Relaxed structures from a DFT study of the intrinsic stacking fault on (111) in a random zinc-blende Zn0.667Mg0.333Se alloy

They can include metastable forms and reference structures, such as a clean host or a free molecule. Learned potentials proposed many of the starting structures, and made any amorphous part.

The alloy (Mg24Se72Zn48), relaxed in r2SCAN:
144
Lattice="12.2213 -7.056 0 0 14.112 0 -2.0369 1.176 19.9653" pbc="T T T"
Zn 2.066 -1.184 0.409
Mg 6.094 -1.128 0.407
Zn 10.19 -1.115 0.389
Mg 0.068 2.399 0.385
Zn 4.03 9.383 0.447
Mg 8.105 9.391 0.405
Zn 8.15 2.325 0.49
Zn 4.095 2.377 0.455
Zn 6.089 5.839 0.493
Mg 10.166 5.819 0.453
Zn 2.082 5.884 0.451
Zn 0.018 9.396 0.455
Se 2.14 -1.192 2.881
Se 10.089 -1.125 2.856
Se 4.103 2.344 2.931
Se 0.095 2.424 2.944
Se 2.099 5.851 2.912
Se 4.007 9.34 2.914
Se -0.005 9.532 2.917
Se 6.128 -1.126 2.965
Se 8.132 2.349 2.96
Se 6.112 5.834 2.956
Se 10.12 5.834 3.006
Se 8.125 9.293 2.959
Mg 0.027 -0.001 3.738
Zn 4.113 0.013 3.748
Zn 4.101 7.011 3.741
Mg -0.017 7.097 3.69
Zn 2.062 10.608 3.728
Mg 10.163 -3.523 3.768
Zn 8.125 0.034 3.784
Zn 2.123 3.547 3.76
Zn 6.109 3.508 3.782
Zn 10.144 3.509 3.787
Zn 8.113 6.99 3.805
Mg 6.079 10.563 3.805
Se 4.152 -0.029 6.209
Se 2.115 3.607 6.218
Se 4.162 7.005 6.207
Se -0.093 7.13 6.239
Se 2.103 10.651 6.195
Se 10.089 -3.551 6.333
Se 8.119 -0.027 6.252
Se -0.055 0.073 6.281
Se 6.115 3.499 6.257
Se 10.103 3.481 6.253
Se 8.136 7.011 6.264
Se 6.113 10.55 6.371
Mg 2.07 8.229 7.04
Zn 4.107 -2.331 7.078
Zn 8.107 -2.336 7.14
Mg 2.088 1.202 7.083
Zn 6.123 1.165 7.073
Zn 10.096 1.165 7.086
Mg -0.021 4.738 7.096
Zn 4.134 4.705 7.091
Zn 8.116 4.68 7.078
Zn 6.138 8.184 7.082
Zn 10.119 8.218 7.087
Mg -0.026 11.777 7.096
Se 4.067 -2.284 9.542
Se 8.141 4.678 9.549
Se 6.128 8.12 9.534
Se 10.18 8.165 9.542
Se 8.117 -2.27 9.601
Se 2.108 1.184 9.634
Se 6.084 1.193 9.55
Se 10.082 1.152 9.55
Se 4.08 4.685 9.578
Se -0.007 4.786 9.643
Se 2.051 8.156 9.589
Se 0.016 11.814 9.658
Zn 10.159 -1.152 10.423
Zn 2.069 -1.136 10.417
Zn 6.073 -1.123 10.391
Mg -0.003 2.365 10.446
Zn 4.101 2.365 10.428
Zn 8.094 2.352 10.356
Zn 6.119 5.82 10.4
Zn 2.064 5.852 10.44
Zn 10.151 5.86 10.384
Mg -0.028 9.366 10.418
Mg 4.109 9.403 10.405
Mg 8.139 9.408 10.429
Se 8.058 2.379 12.815
Se 10.11 5.917 12.845
Se 6.028 -1.199 12.865
Se 10.218 -1.212 12.892
Se 2.09 -1.134 12.874
Se 4.056 2.367 12.899
Se 2.065 5.865 12.909
Se 6.122 5.875 12.878
Se 8.151 -4.669 13.002
Se -0.02 2.44 12.991
Se 0.012 9.304 12.957
Se 4.175 9.36 12.959
Zn 4.074 0.034 13.736
Mg 8.12 -0.004 13.727
Zn 2.043 3.542 13.737
Zn 6.075 3.538 13.677
Mg 10.158 3.511 13.733
Zn 0.012 6.975 13.74
Zn 4.099 7.016 13.694
Zn 8.127 7.08 13.72
Zn 6.122 -3.495 13.771
Zn 10.176 -3.502 13.807
Mg -0.016 0.018 13.756
Mg 2.08 10.578 13.757
Se 6.125 3.458 16.137
Se 4.071 7.03 16.144
Se 6.108 -3.386 16.233
Se 4.065 0.046 16.225
Se 1.963 3.481 16.197
Se -0.063 6.988 16.208
Se 8.232 7.072 16.184
Se 10.161 -3.52 16.279
Se 8.166 0.031 16.294
Se 10.298 3.463 16.293
Se 2.049 10.67 16.303
Se 0.001 14.088 16.316
Zn 6.118 1.176 17.042
Zn -0.011 4.682 17.048
Mg 6.122 8.273 17.001
Zn 10.218 -5.871 17.071
Zn 4.061 -2.274 17.071
Zn 8.157 -2.295 17.078
Zn 10.209 1.144 17.12
Zn 2.014 1.178 17.058
Mg 4.064 4.652 17.069
Mg 8.186 4.656 17.064
Mg 2.016 8.228 17.075
Zn 0.023 11.768 17.144
Se 8.141 -2.269 19.536
Se 6.159 1.228 19.51
Se 1.97 1.253 19.525
Se 0.12 4.774 19.514
Se 10.224 8.192 19.541
Se 3.969 11.752 19.533
Se 8.147 4.585 19.614
Se 4.102 4.683 19.645
Se -1.985 8.228 19.602
Se 2.057 8.222 19.641
Se 6.034 8.156 19.553
Se -0.008 11.752 19.603

The alloy (Mg24Se72Zn48), relaxed in r2SCAN:
144
Lattice="12.2213 -7.056 0 0 14.112 0 0 -2.352 19.9609" pbc="T T T"
Mg 8.126 -4.656 0.425
Zn 10.186 -1.187 0.433
Mg 2.097 -1.114 0.381
Zn 6.14 -1.136 0.446
Mg 12.2 2.27 0.434
Zn 0.01 2.414 0.399
Zn 4.114 2.37 0.443
Mg 10.139 5.868 0.431
Zn 4.118 9.396 0.438
Zn 8.112 2.3 0.478
Zn 6.058 5.843 0.493
Zn 2.047 5.864 0.453
Se 12.129 -4.653 2.862
Se 6.146 -1.177 2.923
Se 10.166 -1.168 2.918
Se 2.131 -1.098 2.941
Se 4.131 2.328 2.907
Se 8.142 2.301 2.945
Se 6.038 5.805 2.949
Se 2.019 6.004 2.914
Se 4.183 9.392 2.905
Se 8.166 -4.65 2.979
Se 12.153 2.299 2.992
Se 10.166 5.765 2.979
Zn 6.135 3.472 3.749
Mg 2.019 3.572 3.695
Zn 4.086 7.077 3.738
Mg 2.057 10.585 3.728
Mg 12.205 -7.049 3.778
Zn 6.153 -3.505 3.756
Zn 10.164 -3.478 3.771
Zn 4.162 0.022 3.751
Zn 8.151 -0.019 3.778
Zn 12.169 -0.02 3.782
Zn 10.148 3.452 3.798
Mg 8.116 7.036 3.811
Se 6.19 -3.554 6.215
Se 10.159 -3.549 6.243
Se 12.136 -0.048 6.248
Se 4.154 0.077 6.212
Se 6.199 3.472 6.213
Se 1.946 3.602 6.243
Se 4.134 7.12 6.204
Se 12.129 -7.08 6.34
Se 8.156 -0.031 6.253
Se 10.172 3.479 6.26
Se 1.977 10.655 6.274
Se 8.148 7.023 6.376
Mg 4.108 4.699 7.046
Zn 10.144 -5.859 7.133
Zn 8.163 -2.362 7.074
Zn 12.134 -2.362 7.085
Mg 4.12 -2.327 7.08
Mg 2.022 1.208 7.097
Zn 6.173 1.171 7.091
Zn 10.153 1.152 7.081
Zn 8.176 4.654 7.082
Zn 12.154 4.686 7.087
Mg 2.005 8.249 7.098
Zn 6.141 8.254 7.078
Se 12.121 -2.371 9.549
Se 8.165 4.59 9.534
Se 12.216 4.636 9.543
Se 6.1 8.301 9.542
Se 10.156 -5.794 9.594
Se 4.143 -2.345 9.631
Se 8.121 -2.332 9.551
Se 6.119 1.156 9.577
Se 10.179 1.153 9.552
Se 2.033 1.256 9.644
Se 4.088 4.627 9.595
Se 2.049 8.285 9.661
Zn 8.11 -4.653 10.381
Zn 12.198 -4.676 10.415
Mg 2.034 -1.166 10.446
Zn 6.135 -1.163 10.426
Zn 10.132 -1.174 10.357
Zn 4.104 2.322 10.441
Zn 8.156 2.291 10.404
Zn 12.189 2.334 10.394
Mg 2.009 5.838 10.427
Mg 6.148 5.876 10.404
Mg 10.175 5.883 10.422
Zn 4.101 9.448 10.42
Se 10.099 -1.148 12.816
Se 8.064 -4.735 12.852
Se 6.088 -1.16 12.898
Se 0.037 2.322 12.883
Se 4.11 2.333 12.91
Se 8.162 2.339 12.883
Se 12.153 2.39 12.858
Se 4.121 9.45 12.877
Se 2.021 -1.095 12.992
Se 2.054 5.772 12.968
Se 6.217 5.828 12.957
Se 10.19 5.915 12.995
Zn 6.116 -3.496 13.716
Mg 10.15 -3.536 13.712
Zn 4.075 0.014 13.748
Zn 8.11 -0.001 13.682
Mg 12.198 -0.018 13.742
Zn 2.057 3.437 13.74
Zn 6.143 3.487 13.697
Zn 10.163 3.555 13.719
Zn 12.217 -7.025 13.786
Mg 4.125 7.048 13.759
Zn 8.163 7.086 13.771
Mg 2.024 10.603 13.785
Se 8.155 -0.092 16.144
Se 6.115 3.507 16.147
Se 6.114 -3.483 16.197
Se 3.987 -0.041 16.211
Se 1.985 3.442 16.208
Se 10.263 3.556 16.183
Se 8.149 7.2 16.233
Se 12.2 -7.033 16.251
Se 10.18 -3.505 16.276
Se 0.114 6.986 16.304
Se 4.107 7.143 16.305
Se 2.043 10.574 16.354
Mg 10.209 1.134 17.04
Mg 8.156 4.755 17.025
Zn 10.205 -5.826 17.067
Zn 8.143 -2.372 17.075
Zn 4.095 -2.347 17.055
Zn 2.005 1.144 17.09
Mg 6.101 1.124 17.058
Zn 0.014 4.638 17.075
Mg 4.054 4.7 17.073
Zn 2.078 8.232 17.143
Zn 6.113 8.332 17.071
Zn 0.018 11.805 17.059
Se 12.199 -9.317 19.522
Se 6.046 -5.791 19.534
Se 10.233 -5.837 19.525
Se 4.197 -2.27 19.518
Se 0.014 4.574 19.535
Se 8.166 -2.364 19.559
Se 10.1 1.105 19.58
Se 2.079 1.175 19.578
Se 6.128 1.175 19.627
Se 4.068 4.69 19.639
Se 8.026 4.686 19.583
Se 2.088 8.19 19.596

The alloy (Mg24Se72Zn48), relaxed in r2SCAN:
144
Lattice="12.2213 -7.056 0 0 14.112 0 2.0369 1.176 19.9646" pbc="T T T"
Mg 12.183 -4.725 0.382
Zn 6.148 -1.187 0.415
Mg 10.161 -1.133 0.388
Mg 4.137 2.397 0.404
Zn 2.044 5.922 0.429
Zn 4.102 9.423 0.449
Zn 8.094 9.382 0.448
Mg 2.017 12.882 0.4
Zn 12.234 2.326 0.475
Zn 8.171 2.372 0.486
Zn 6.169 5.897 0.495
Zn 10.16 5.852 0.478
Se 12.199 -4.821 2.94
Se 6.216 -1.192 2.884
Se 12.213 2.351 2.949
Se 10.189 5.84 2.944
Se 1.94 5.919 2.886
Se 6.183 5.856 2.948
Se 8.076 9.342 2.913
Se 4.07 9.548 2.912
Se 10.2 -1.126 2.952
Se 8.183 2.34 2.954
Se 4.166 2.423 2.959
Se 1.968 12.894 2.966
Mg 4.094 -0.008 3.73
Mg 4.056 7.108 3.685
Zn 6.136 10.611 3.735
Mg 10.155 -3.549 3.792
Zn 8.191 0.008 3.755
Zn 12.192 0.037 3.781
Mg 2.01 3.52 3.781
Zn 6.198 3.544 3.772
Zn 10.193 3.514 3.777
Zn 8.187 7.017 3.752
Zn 12.192 6.991 3.794
Zn 1.996 10.578 3.778
Se 8.226 -0.031 6.213
Se 6.188 3.605 6.23
Se 8.243 7.007 6.214
Se 3.982 7.134 6.237
Se 1.957 10.542 6.245
Se 6.18 10.648 6.199
Se 12.191 -0.021 6.25
Se 4.019 0.067 6.274
Se 1.943 3.504 6.342
Se 10.193 3.502 6.254
Se 12.216 7.012 6.254
Se 10.19 -3.56 6.361
Mg 6.146 8.226 7.042
Zn 8.186 -2.333 7.078
Zn 12.18 -2.332 7.136
Zn 1.976 1.159 7.086
Mg 6.159 1.198 7.086
Zn 10.195 1.17 7.073
Mg 4.054 4.742 7.101
Zn 8.21 4.704 7.093
Zn 12.193 4.683 7.077
Zn 1.949 8.225 7.08
Zn 10.22 8.187 7.078
Mg 4.05 11.774 7.095
Se 8.14 -2.284 9.542
Se 2.036 1.11 9.54
Se 12.215 4.679 9.548
Se 10.204 8.119 9.529
Se 1.935 8.211 9.546
Se 12.191 -2.266 9.597
Se 6.179 1.182 9.639
Se 10.153 1.196 9.55
Se 8.152 4.683 9.58
Se 6.123 8.149 9.591
Se 4.065 4.787 9.651
Se 4.089 11.811 9.657
Mg 12.214 -4.701 10.418
Zn 6.14 -1.14 10.419
Zn 10.148 -1.122 10.386
Zn 12.167 2.35 10.351
Zn 8.17 2.365 10.436
Zn 10.19 5.819 10.396
Zn 2.009 5.909 10.424
Mg 4.047 9.364 10.421
Mg 8.182 9.401 10.395
Zn 2.005 12.918 10.38
Mg 4.071 2.365 10.454
Zn 6.139 5.848 10.45
Se 12.132 2.369 12.81
Se 1.965 12.982 12.84
Se 10.105 -1.201 12.858
Se 6.158 -1.138 12.876
Se 8.128 2.368 12.909
Se 2.071 5.851 12.895
Se 6.147 5.86 12.922
Se 10.189 5.87 12.873
Se 8.245 9.359 12.946
Se 12.224 -4.67 12.988
Se 4.057 2.44 13.002
Se 4.09 9.307 12.961
Zn 8.149 0.026 13.722
Mg 12.189 -0.008 13.743
Zn 10.157 3.534 13.676
Zn 4.094 6.976 13.737
Zn 8.177 7.025 13.703
Zn 12.19 7.078 13.7
Mg 2.005 10.574 13.713
Zn 10.193 -3.501 13.753
Mg 4.058 0.018 13.773
Zn 6.115 3.539 13.765
Zn 2.024 3.557 13.796
Mg 6.16 10.576 13.769
Se 10.217 3.454 16.137
Se 10.169 -3.403 16.211
Se 8.141 0.028 16.206
Se 6.029 3.475 16.234
Se 4.023 6.991 16.204
Se 8.153 7.058 16.155
Se 12.277 7.064 16.159
Se 4.067 -0.025 16.337
Se 12.222 0.017 16.315
Se 1.995 3.533 16.266
Se 2.13 10.532 16.268
Se 6.14 10.67 16.318
Zn 2.026 1.176 17.038
Zn 10.16 1.174 17.048
Zn 4.029 4.685 17.05
Mg 8.158 4.667 17.031
Mg 10.21 8.284 17.047
Zn 8.16 -2.274 17.091
Zn 12.199 -2.327 17.076
Zn 6.112 1.149 17.069
Mg 12.26 4.675 17.095
Zn 2.064 8.211 17.071
Mg 6.092 8.233 17.109
Zn 4.091 11.744 17.125
Se 12.106 -2.376 19.534
Se 6.17 1.141 19.538
Se 10.109 1.261 19.517
Se 4.073 4.784 19.517
Se 14.17 8.16 19.496
Se 2.103 8.268 19.533
Se 8.15 -2.345 19.565
Se 8.273 4.784 19.588
Se 10.198 8.231 19.623
Se 4.08 11.64 19.575
Se 12.244 4.684 19.663
Se 6.162 8.231 19.685

The alloy (Mg24Se72Zn48), relaxed in r2SCAN:
144
Lattice="12.2213 -7.056 0 0 14.112 0 0 -2.352 19.9622" pbc="T T T"
Mg 10.16 -5.859 0.416
Zn 4.143 -2.375 0.42
Mg 8.161 -2.31 0.426
Mg 2.093 1.177 0.392
Zn 6.139 1.179 0.435
Zn 10.168 1.176 0.436
Mg 12.203 4.665 0.409
Zn 0.004 4.766 0.398
Zn 6.058 8.225 0.435
Zn 4.088 4.721 0.471
Zn 8.085 4.662 0.48
Zn 2.042 8.187 0.463
Se 4.156 -2.309 2.897
Se 12.131 -2.319 2.87
Se 10.161 1.146 2.918
Se 6.158 1.167 2.907
Se 8.156 4.638 2.935
Se 4.177 4.733 2.935
Se 12.126 4.656 2.95
Se 2.007 8.115 2.929
Se 6.037 8.303 2.895
Se 10.168 -5.773 2.964
Se 8.145 -2.317 2.992
Se 2.12 1.122 2.952
Zn 4.166 0.008 3.748
Zn 6.155 3.481 3.745
Mg 2.03 3.565 3.713
Zn 4.089 7.067 3.739
Mg 2.045 10.562 3.711
Mg 12.202 -7.059 3.809
Zn 6.135 -3.503 3.755
Zn 10.157 -3.468 3.798
Zn 8.15 0.008 3.798
Zn 12.161 -0.029 3.753
Zn 10.149 3.456 3.768
Mg 8.108 7.069 3.782
Se 6.204 -3.569 6.215
Se 12.128 -0.036 6.227
Se 4.158 0.072 6.211
Se 6.201 3.466 6.211
Se 10.176 3.48 6.238
Se 4.147 7.119 6.206
Se 10.155 -3.541 6.266
Se 8.151 -0.018 6.272
Se 1.935 3.618 6.259
Se 1.979 10.657 6.26
Se 12.123 -7.089 6.364
Se 8.153 7.02 6.355
Mg 4.111 4.697 7.041
Zn 10.139 -5.858 7.137
Zn 8.159 -2.353 7.085
Mg 4.129 -2.338 7.062
Zn 12.126 -2.342 7.094
Mg 2.022 1.212 7.08
Zn 6.166 1.173 7.107
Zn 10.153 1.162 7.083
Zn 8.179 4.652 7.068
Zn 12.156 4.675 7.088
Mg 2.008 8.247 7.074
Zn 6.152 8.244 7.085
Se 8.168 4.59 9.521
Se 12.22 4.63 9.541
Se 6.107 8.296 9.545
Se 10.154 -5.794 9.596
Se 12.119 -2.365 9.555
Se 4.145 -2.349 9.617
Se 8.118 -2.33 9.56
Se 6.112 1.156 9.588
Se 10.18 1.154 9.551
Se 2.033 1.258 9.634
Se 4.09 4.624 9.595
Se 2.052 8.284 9.642
Zn 8.112 -4.652 10.389
Zn 12.201 -4.676 10.409
Mg 2.039 -1.165 10.436
Zn 6.128 -1.166 10.432
Zn 10.13 -1.171 10.361
Zn 8.154 2.295 10.395
Zn 12.194 2.329 10.389
Mg 2.013 5.842 10.423
Mg 6.151 5.87 10.402
Mg 10.179 5.881 10.414
Zn 4.102 9.445 10.406
Zn 4.096 2.323 10.451
Se 10.1 -1.142 12.819
Se 8.072 -4.734 12.86
Se 6.084 -1.163 12.904
Se 0.037 2.323 12.878
Se 4.104 2.332 12.924
Se 8.157 2.346 12.872
Se 12.153 2.392 12.85
Se 4.127 9.448 12.863
Se 2.025 -1.096 12.983
Se 2.051 5.78 12.964
Se 6.218 5.829 12.956
Se 10.194 5.915 12.984
Zn 6.117 -3.503 13.72
Mg 10.158 -3.529 13.718
Zn 8.107 0.008 13.668
Mg 12.199 -0.01 13.746
Zn 2.049 3.447 13.741
Zn 6.14 3.489 13.7
Zn 10.16 3.556 13.706
Zn 0.001 0.03 13.778
Zn 4.072 0.01 13.762
Mg 4.125 7.051 13.753
Zn 8.168 7.081 13.767
Mg 2.03 10.599 13.769
Se 8.149 -0.073 16.127
Se 12.208 -7.042 16.242
Se 6.121 -3.505 16.203
Se 3.979 -0.061 16.231
Se 1.965 3.462 16.21
Se 6.113 3.507 16.153
Se 10.254 3.554 16.167
Se 8.164 7.181 16.228
Se 10.195 -3.493 16.285
Se 0.11 7.014 16.311
Se 4.106 7.14 16.3
Se 2.051 10.555 16.334
Zn 10.213 -5.829 17.044
Zn 8.145 -2.354 17.036
Mg 10.197 1.145 17.045
Mg 8.158 4.743 17.042
Zn 0.025 11.781 17.019
Zn 4.094 -2.384 17.061
Mg 6.088 1.122 17.053
Zn 2.001 1.162 17.075
Zn 0.011 4.684 17.099
Mg 4.045 4.699 17.061
Zn 6.128 8.297 17.065
Zn 2.086 8.231 17.156
Se 10.253 -5.818 19.493
Se 4.185 -2.407 19.525
Se 8.15 -2.265 19.504
Se 6.106 8.184 19.528
Se 0.002 11.758 19.475
Se 12.217 -2.311 19.568
Se 10.079 1.142 19.592
Se 6.072 1.162 19.622
Se 2.049 1.271 19.553
Se 8.054 4.647 19.613
Se 4.058 4.683 19.624
Se 2.123 8.174 19.614

The alloy (Mg24Se72Zn48), relaxed in r2SCAN:
144
Lattice="12.2213 -7.056 0 0 14.112 0 2.0369 1.176 19.9652" pbc="T T T"
Mg 8.149 -2.304 0.399
Zn 12.252 -2.278 0.39
Mg 2.06 1.176 0.362
Zn 6.154 1.195 0.439
Zn 10.179 1.191 0.43
Zn 2.018 8.232 0.442
Mg 10.172 8.219 0.427
Zn 4.112 11.698 0.424
Zn 4.084 4.702 0.456
Zn 8.098 4.683 0.48
Mg 12.219 4.678 0.455
Zn 6.102 8.224 0.46
Se 12.202 -2.252 2.858
Se 1.939 1.111 2.913
Se 6.187 1.209 2.909
Se 10.173 1.201 2.911
Se 4.146 4.642 2.913
Se 8.183 4.702 2.94
Se 1.937 8.268 2.9
Se 6.224 8.273 2.927
Se 4.055 11.637 2.904
Se 8.085 -2.288 2.952
Se 12.201 4.684 3.019
Se 10.207 8.168 2.985
Mg 4.074 -0.032 3.707
Zn 6.184 3.532 3.741
Mg 4.073 7.088 3.684
Mg 10.17 -3.509 3.795
Zn 8.181 0.03 3.752
Zn 12.173 0.039 3.753
Mg 2.002 3.517 3.757
Zn 10.176 3.512 3.795
Zn 8.191 7.02 3.769
Zn 12.198 7.001 3.821
Zn 1.995 10.558 3.78
Zn 6.122 10.596 3.76
Se 8.241 -0.032 6.213
Se 12.182 -0.021 6.232
Se 6.18 3.601 6.206
Se 8.235 6.994 6.232
Se 3.973 7.138 6.237
Se 1.954 10.544 6.248
Se 6.179 10.644 6.222
Se 4.011 0.072 6.256
Se 1.93 3.498 6.323
Se 10.181 3.496 6.272
Se 12.218 7.014 6.276
Se 10.196 -3.559 6.364
Mg 6.138 8.219 7.048
Zn 8.19 -2.334 7.08
Zn 12.181 -2.325 7.135
Zn 1.978 1.162 7.094
Mg 6.161 1.192 7.058
Zn 10.199 1.167 7.09
Mg 4.044 4.737 7.071
Zn 8.195 4.692 7.105
Zn 12.186 4.68 7.082
Zn 1.939 8.225 7.074
Zn 10.213 8.186 7.082
Mg 4.046 11.78 7.09
Se 8.145 -2.286 9.543
Se 2.04 1.112 9.544
Se 10.202 8.121 9.532
Se 1.932 8.214 9.54
Se 12.195 -2.263 9.594
Se 6.183 1.179 9.615
Se 10.158 1.194 9.562
Se 8.146 4.68 9.587
Se 12.214 4.681 9.552
Se 4.067 4.787 9.627
Se 6.123 8.151 9.6
Se 4.089 11.815 9.653
Mg 12.216 -4.699 10.414
Zn 6.144 -1.137 10.411
Zn 10.15 -1.127 10.392
Mg 4.081 2.368 10.438
Zn 8.167 2.359 10.433
Zn 12.17 2.354 10.359
Zn 10.187 5.82 10.396
Zn 2.018 5.91 10.412
Mg 4.043 9.368 10.417
Mg 8.183 9.401 10.406
Zn 2.007 12.918 10.384
Zn 6.131 5.847 10.451
Se 12.135 2.379 12.817
Se 1.968 12.979 12.844
Se 10.107 -1.206 12.863
Se 6.167 -1.139 12.867
Se 8.123 2.362 12.906
Se 2.076 5.854 12.881
Se 6.139 5.855 12.924
Se 10.188 5.872 12.872
Se 12.229 -4.667 12.984
Se 4.063 2.437 12.983
Se 4.084 9.308 12.959
Se 8.255 9.357 12.959
Zn 8.154 0.024 13.729
Mg 12.195 -0.006 13.725
Zn 10.147 3.535 13.67
Zn 4.09 6.979 13.743
Zn 8.171 7.018 13.703
Zn 12.193 7.082 13.696
Mg 2.009 10.576 13.735
Zn 10.205 -3.501 13.772
Mg 4.069 0.018 13.759
Zn 6.113 3.533 13.768
Zn 2.034 3.56 13.777
Mg 6.16 10.573 13.754
Se 10.195 3.459 16.129
Se 10.202 -3.397 16.234
Se 8.159 0.024 16.215
Se 2.022 3.543 16.24
Se 6.024 3.462 16.237
Se 4.012 6.998 16.212
Se 8.141 7.04 16.157
Se 12.289 7.08 16.154
Se 4.097 -0.018 16.322
Se 12.233 0.026 16.292
Se 2.14 10.543 16.296
Se 6.141 10.662 16.3
Zn 2.059 1.191 16.999
Zn 10.186 1.178 17.037
Mg 10.196 8.273 17.024
Zn 8.159 -2.291 17.069
Zn 12.254 -2.307 17.069
Zn 6.134 1.143 17.088
Zn 4.041 4.692 17.056
Mg 8.133 4.653 17.051
Mg 12.241 4.68 17.057
Zn 2.049 8.213 17.086
Mg 6.086 8.232 17.102
Zn 4.115 11.767 17.123
Se 2.031 1.155 19.449
Se 12.299 -2.303 19.526
Se 10.196 1.275 19.503
Se 4.089 4.796 19.527
Se 8.131 11.705 19.533
Se 6.223 1.112 19.564
Se 8.125 4.701 19.619
Se 12.134 4.689 19.61
Se 10.102 8.177 19.589
Se 2.033 8.278 19.553
Se 4.136 11.718 19.572
Se 6.099 8.226 19.677

The alloy (Mg24Se72Zn48), relaxed in r2SCAN:
144
Lattice="12.2213 -7.056 0 0 14.112 0 -2.0369 1.176 19.9624" pbc="T T T"
Mg 8.152 -2.297 0.399
Mg 2.101 1.195 0.405
Zn 6.129 1.189 0.444
Zn 10.148 1.196 0.413
Zn 0.055 4.744 0.401
Zn 6.077 8.192 0.445
Mg 10.148 8.224 0.398
Zn 4.103 11.736 0.401
Zn 4.076 4.71 0.46
Zn 8.078 4.68 0.494
Zn 2.072 8.224 0.462
Mg -0.003 11.71 0.455
Se 4.011 -2.292 2.872
Se 8.13 -2.25 2.949
Se 6.107 1.198 2.919
Se 10.089 1.202 2.881
Se 0.087 4.652 2.872
Se 4.108 4.696 2.924
Se 6.124 8.172 2.911
Se 10.095 8.176 2.943
Se 2.146 8.265 2.929
Se 2.111 1.214 2.974
Se 8.119 4.679 2.959
Se -0.024 11.645 3.014
Zn 4.116 0.011 3.744
Zn 4.126 7.017 3.74
Mg -0.001 7.083 3.69
Mg 10.175 -3.528 3.776
Zn 8.107 0.054 3.781
Zn 6.102 3.516 3.779
Zn 10.118 3.49 3.779
Zn 2.109 3.551 3.756
Zn 8.108 6.999 3.777
Zn 2.074 10.59 3.759
Mg 6.076 10.593 3.779
Mg -0.001 14.093 3.768
Se 4.177 -0.045 6.207
Se 10.085 3.485 6.248
Se 2.106 3.615 6.216
Se 4.169 6.997 6.207
Se 8.138 7.011 6.245
Se -0.102 7.142 6.24
Se 2.124 10.643 6.222
Se 10.088 -3.558 6.339
Se 8.112 -0.014 6.251
Se -0.064 0.077 6.304
Se 6.106 3.498 6.259
Se 6.121 10.546 6.352
Mg 2.074 8.216 7.038
Zn 4.128 -2.339 7.092
Zn 8.107 -2.329 7.126
Mg 2.102 1.197 7.052
Zn 6.124 1.171 7.089
Zn 10.088 1.174 7.089
Mg -0.027 4.745 7.089
Zn 4.128 4.702 7.099
Zn 8.104 4.685 7.08
Zn 6.142 8.183 7.073
Zn 10.109 8.215 7.1
Mg -0.026 11.767 7.076
Se 8.139 4.682 9.549
Se 6.128 8.121 9.523
Se 4.074 -2.285 9.55
Se 8.118 -2.265 9.589
Se 2.112 1.182 9.611
Se 6.083 1.197 9.561
Se 10.082 1.158 9.551
Se 4.075 4.684 9.582
Se -0.009 4.787 9.639
Se 2.05 8.151 9.592
Se 10.175 8.165 9.551
Se 0.014 11.811 9.645
Mg 8.134 -4.697 10.42
Zn 2.065 -1.135 10.403
Zn 6.08 -1.123 10.393
Zn 10.159 -1.149 10.416
Mg 0.003 2.362 10.432
Zn 4.092 2.363 10.431
Zn 8.095 2.356 10.36
Zn 6.115 5.823 10.395
Zn 2.059 5.85 10.448
Zn 10.155 5.857 10.385
Mg -0.027 9.369 10.421
Mg 4.11 9.399 10.402
Se 8.063 2.381 12.819
Se 10.117 5.916 12.847
Se 6.04 -1.204 12.864
Se 10.219 -1.207 12.884
Se 2.091 -1.135 12.861
Se 4.052 2.363 12.902
Se 2.064 5.86 12.919
Se 6.122 5.875 12.871
Se 8.154 -4.668 12.989
Se -0.012 2.435 12.98
Se 0.014 9.31 12.962
Se 4.184 9.358 12.956
Zn 4.081 0.023 13.721
Mg 8.124 -0.001 13.735
Zn 6.073 3.538 13.668
Mg 10.158 3.515 13.746
Zn 0.011 6.979 13.739
Zn 4.1 7.016 13.693
Zn 8.127 7.082 13.705
Mg 2.09 10.579 13.749
Zn 6.131 -3.498 13.775
Zn 10.183 -3.502 13.782
Mg -0.008 0.018 13.761
Zn 2.039 3.536 13.753
Se 6.116 3.462 16.126
Se 4.069 7.033 16.143
Se 10.168 -3.519 16.247
Se 6.127 -3.394 16.239
Se 4.081 0.018 16.206
Se 1.95 3.466 16.219
Se -0.075 6.996 16.208
Se 8.224 7.086 16.166
Se 8.161 0.035 16.304
Se 10.284 3.48 16.311
Se 2.069 10.668 16.295
Se 0.015 14.09 16.325
Zn 10.215 -5.862 17.036
Zn 6.101 1.179 17.027
Zn -0.03 4.688 17.045
Mg 6.118 8.27 17.014
Zn 4.084 -2.291 17.083
Zn 8.181 -2.301 17.067
Zn 2.057 1.148 17.06
Zn 10.199 1.156 17.126
Mg 4.054 4.652 17.055
Mg 8.161 4.683 17.056
Mg 2.008 8.228 17.063
Zn 0.04 11.761 17.126
Se 8.229 -2.293 19.522
Se 2.146 1.125 19.525
Se 6.1 1.277 19.49
Se 0.03 4.788 19.511
Se 10.202 8.219 19.499
Se 10.191 1.22 19.605
Se 4.039 4.697 19.625
Se 8.045 4.698 19.605
Se 2.026 8.206 19.626
Se 6.015 8.165 19.574
Se 0.07 11.708 19.574
Se 4.052 11.699 19.551
